Relaxed structures from a DFT study of the step SiH2Cl2(g) → SiHCl2* + H* (at two bonded surface atoms (bare Ge and bare Ge)) on otherwise H-covered Ge(110)

They can include metastable forms, forms that only their symmetry keeps from distorting, and reference structures, such as a clean host or a free molecule. Many lattices were held, and may come from another functional. Learned potentials proposed many of the starting structures, and made any amorphous part.

A slab (2 Cl, 60 Ge, 24 H and 1 Si atoms), relaxed in r2SCAN+rVV10 with the first 24 atoms held:
87
Lattice="12.0007 0 0 0 11.3144 0 0 0 22" pbc="T T F"
H 0 0.889 4.75
H 4 0.889 4.75
H 8.001 0.889 4.75
H 2 3.354 4.75
H 6 3.354 4.75
H 10.001 3.354 4.75
H 0 6.546 4.75
H 4 6.546 4.75
H 8.001 6.546 4.75
H 2 9.011 4.75
H 6 9.011 4.75
H 10.001 9.011 4.75
Ge 0 0 6.007
Ge 4 0 6.007
Ge 8.001 0 6.007
Ge 2 4.243 6.007
Ge 6 4.243 6.007
Ge 10.001 4.243 6.007
Ge 0 5.657 6.007
Ge 4 5.657 6.007
Ge 8.001 5.657 6.007
Ge 2 9.9 6.007
Ge 6 9.9 6.007
Ge 10.001 9.9 6.007
Ge 0.002 1.414 7.991
Ge 3.999 1.414 7.991
Ge 8.001 1.414 7.992
Ge 2.001 2.83 7.999
Ge 5.999 2.827 7.989
Ge 10.002 2.827 7.989
Ge 0.002 7.071 7.992
Ge 3.999 7.07 7.993
Ge 8.001 7.072 7.989
Ge 2.001 8.486 7.994
Ge 6 8.484 7.99
Ge 10.002 8.485 7.99
Ge 0.002 0.001 9.987
Ge 3.999 0.001 9.987
Ge 2 4.239 10.007
Ge 5.999 4.239 9.984
Ge 10.002 4.239 9.983
Ge 0.002 5.659 9.991
Ge 3.999 5.658 9.992
Ge 8.001 5.652 9.98
Ge 2.001 9.895 9.995
Ge 6 9.896 9.986
Ge 10.002 9.897 9.985
Ge 8 11.313 9.987
Ge 4.009 1.412 11.988
Ge 8.001 1.411 11.985
Ge 11.994 1.411 11.988
Ge 2.001 2.818 12.014
Ge 6.005 2.832 11.982
Ge 9.998 2.832 11.981
Ge 0.004 7.072 11.988
Ge 3.999 7.069 11.992
Ge 8.001 7.063 11.974
Ge 2.002 8.496 12.006
Ge 6.004 8.477 11.977
Ge 9.998 8.478 11.976
Ge 2.004 4.258 14.001
Ge 6.012 4.251 13.963
Ge 9.997 4.254 13.961
Ge 4.013 5.643 13.973
Ge 8.002 5.646 13.957
Ge 11.996 5.647 13.969
Ge 2 9.934 13.988
Ge 6.01 9.896 13.956
Ge 9.99 9.895 13.955
Ge 4.023 11.294 13.962
Ge 8 11.295 13.962
Ge 11.977 11.294 13.962
H 4.088 0.892 15.213
H 8 0.878 15.224
H 11.912 0.892 15.213
H 6.036 3.337 15.202
H 9.971 3.336 15.205
H 4.013 6.547 15.223
H 8.001 6.553 15.212
H 11.997 6.555 15.223
H 2 9.028 15.244
H 6.008 8.994 15.215
H 9.992 8.993 15.214
H 1.998 1.657 16.101
Si 2.002 3.132 16.118
Cl 0.345 3.71 17.188
Cl 3.666 3.701 17.183

A slab (2 Cl, 60 Ge, 24 H and 1 Si atoms), relaxed in rev-vdW-DF2 with the first 24 atoms held:
87
Lattice="12.0007 0 0 0 11.3144 0 0 0 22" pbc="T T F"
H 0 0.889 4.75
H 4 0.889 4.75
H 8.001 0.889 4.75
H 2 3.354 4.75
H 6 3.354 4.75
H 10.001 3.354 4.75
H 0 6.546 4.75
H 4 6.546 4.75
H 8.001 6.546 4.75
H 2 9.011 4.75
H 6 9.011 4.75
H 10.001 9.011 4.75
Ge 0 0 6.007
Ge 4 0 6.007
Ge 8.001 0 6.007
Ge 2 4.243 6.007
Ge 6 4.243 6.007
Ge 10.001 4.243 6.007
Ge 0 5.657 6.007
Ge 4 5.657 6.007
Ge 8.001 5.657 6.007
Ge 2 9.9 6.007
Ge 6 9.9 6.007
Ge 10.001 9.9 6.007
Ge 0.002 1.402 8.036
Ge 3.998 1.403 8.036
Ge 8 1.403 8.037
Ge 2 2.841 8.045
Ge 5.998 2.838 8.034
Ge 10.003 2.838 8.034
Ge 0.003 7.058 8.039
Ge 3.998 7.057 8.039
Ge 8.001 7.062 8.034
Ge 2.001 8.498 8.039
Ge 5.999 8.496 8.035
Ge 10.003 8.496 8.036
Ge 0.003 0.012 10.082
Ge 3.998 0.013 10.081
Ge 7.999 0.011 10.082
Ge 2 4.223 10.105
Ge 5.997 4.229 10.076
Ge 10.003 4.229 10.075
Ge 0.004 5.667 10.087
Ge 3.996 5.667 10.087
Ge 8 5.66 10.069
Ge 2.001 9.885 10.091
Ge 5.998 9.889 10.079
Ge 10.001 9.89 10.079
Ge 4.012 1.398 12.133
Ge 8 1.398 12.132
Ge 11.991 1.397 12.134
Ge 9.996 2.847 12.125
Ge 6.005 2.851 12.129
Ge 8.001 7.047 12.112
Ge 0.003 7.058 12.133
Ge 3.997 7.055 12.135
Ge 6.004 8.489 12.117
Ge 9.996 8.489 12.117
Ge 2.001 2.827 12.168
Ge 2.001 8.51 12.152
Ge 2.008 4.248 14.203
Ge 6.003 4.247 14.157
Ge 9.994 4.239 14.164
Ge 4.009 5.654 14.164
Ge 7.997 5.66 14.153
Ge 11.999 5.657 14.172
Ge 2 9.92 14.193
Ge 6.013 9.875 14.158
Ge 9.988 9.874 14.158
Ge 4.028 11.304 14.161
Ge 8.001 11.307 14.167
Ge 11.973 11.304 14.163
H 8 0.943 15.419
H 4.104 0.956 15.398
H 11.898 0.956 15.399
H 6.027 3.285 15.379
H 9.963 3.264 15.392
H 0 6.618 15.415
H 4.01 6.603 15.399
H 7.994 6.624 15.395
H 6.01 8.919 15.404
H 9.992 8.918 15.404
H 2.001 8.96 15.438
H 2.002 1.612 16.335
Si 2.004 3.1 16.332
Cl 0.329 3.692 17.402
Cl 3.672 3.691 17.414

A slab (2 Cl, 60 Ge, 24 H and 1 Si atoms), relaxed in PBEsol with the first 24 atoms held:
87
Lattice="12.0007 0 0 0 11.3144 0 0 0 22" pbc="T T F"
H 0 0.889 4.75
H 4 0.889 4.75
H 8.001 0.889 4.75
H 2 3.354 4.75
H 6 3.354 4.75
H 10.001 3.354 4.75
H 0 6.546 4.75
H 4 6.546 4.75
H 8.001 6.546 4.75
H 2 9.011 4.75
H 6 9.011 4.75
H 10.001 9.011 4.75
Ge 0 0 6.007
Ge 4 0 6.007
Ge 8.001 0 6.007
Ge 2 4.243 6.007
Ge 6 4.243 6.007
Ge 10.001 4.243 6.007
Ge 0 5.657 6.007
Ge 4 5.657 6.007
Ge 8.001 5.657 6.007
Ge 2 9.9 6.007
Ge 6 9.9 6.007
Ge 10.001 9.9 6.007
Ge 0.002 1.411 8.002
Ge 3.999 1.412 8.002
Ge 8.001 1.412 8.003
Ge 2 2.835 8.01
Ge 5.999 2.832 8.002
Ge 10.002 2.832 8.002
Ge 0.002 7.067 8.004
Ge 3.998 7.067 8.004
Ge 8.001 7.07 8
Ge 2.001 8.491 8.006
Ge 5.999 8.489 8.003
Ge 10.002 8.49 8.003
Ge 0.003 0.008 10.015
Ge 3.999 0.008 10.014
Ge 8 0.006 10.015
Ge 2.001 4.236 10.033
Ge 5.999 4.239 10.01
Ge 10.003 4.239 10.011
Ge 0.003 5.664 10.018
Ge 3.999 5.664 10.019
Ge 8.001 5.659 10.005
Ge 2.001 9.895 10.021
Ge 5.999 9.897 10.013
Ge 10.002 9.898 10.013
Ge 4.011 1.41 12.031
Ge 8 1.41 12.029
Ge 11.993 1.41 12.031
Ge 6.005 2.842 12.026
Ge 9.997 2.839 12.025
Ge 0.004 7.069 12.03
Ge 3.999 7.068 12.032
Ge 8.001 7.063 12.015
Ge 2.002 8.499 12.043
Ge 6.004 8.486 12.02
Ge 9.999 8.485 12.02
Ge 2.002 2.823 12.055
Ge 6.004 4.256 14.015
Ge 9.995 4.252 14.02
Ge 4.011 5.646 14.021
Ge 11.998 5.647 14.025
Ge 7.998 5.651 14.011
Ge 2.001 9.926 14.039
Ge 6.011 9.896 14.016
Ge 9.991 9.895 14.016
Ge 4.02 11.298 14.019
Ge 8.001 11.301 14.021
Ge 11.982 11.297 14.019
Ge 2.007 4.258 14.051
H 4.066 0.916 15.275
H 8.001 0.904 15.286
H 11.936 0.915 15.276
H 6.017 3.333 15.258
H 9.978 3.319 15.272
H -0.001 6.571 15.285
H 4.01 6.56 15.273
H 7.995 6.578 15.27
H 2.001 9 15.298
H 6.009 8.973 15.278
H 9.993 8.972 15.277
H 2.002 1.61 16.129
Si 2.004 3.103 16.156
Cl 0.339 3.669 17.234
Cl 3.667 3.666 17.24
